Relaxed structures: Pm-3m YbHg(110) on Fm-3m Cu(110)

1 cell of YbHg(110) on 2 of Cu(110), with [001] along [001]; the film is strained by −1.9% and −1.9% in the plane and +1.5% along its normal. The learned potential PET-MAD placed the film on the substrate, for up to three pairs of terminations. DFT then relaxed up to 6 Å on each side of the interface, with the rest of the substrate held and the rest of the film rigid, and the same atoms of each slab alone.

The interface (20 Cu, 5 Hg and 5 Yb atoms), relaxed in r2SCAN+rVV10:
30
Lattice="0 3.5694 0 -5.0479 0 0 0 0 38.4" pbc="T T F"
Cu -3.782 1.783 7.029
Cu -1.258 1.783 7.029
Cu -5.044 3.568 8.164
Cu -2.52 3.568 8.164
Cu -3.781 1.785 9.462
Cu -1.257 1.785 9.462
Cu -5.046 0 10.697
Cu -2.523 0 10.697
Cu -3.786 1.785 11.935
Cu -1.262 1.785 11.935
Cu -2.525 0 13.196
Cu -0.002 0 13.195
Cu -3.79 1.785 14.448
Cu -1.266 1.785 14.445
Cu -2.529 0 15.697
Cu -0.008 0 15.697
Cu -3.793 1.785 16.968
Cu -1.27 1.785 16.989
Cu -2.539 0.001 18.165
Cu 0 0.001 18.165
Yb -1.266 1.787 20.127
Hg -3.79 0.003 20.522
Hg -1.251 0.003 22.854
Yb -3.775 1.788 23.056
Hg -3.774 0.004 25.623
Yb -1.25 1.788 25.623
Yb -3.775 1.787 28.269
Hg -1.251 0.005 28.543
Hg -3.775 0.001 30.867
Yb -1.25 1.787 31.262

The strained slab of Pm-3m YbHg(110) alone (5 Hg and 5 Yb atoms), relaxed in r2SCAN+rVV10:
10
Lattice="0 3.5694 0 -5.0479 0 0 0 0 25.6" pbc="T T F"
Yb -1.245 1.791 7.413
Hg -3.769 0.007 7.571
Hg -1.242 0.007 10.059
Yb -3.766 1.792 10.144
Hg -3.763 0.007 12.784
Yb -1.239 1.792 12.784
Yb -3.765 1.79 15.43
Hg -1.24 0.009 15.704
Hg -3.764 0.005 18.028
Yb -1.24 1.79 18.423
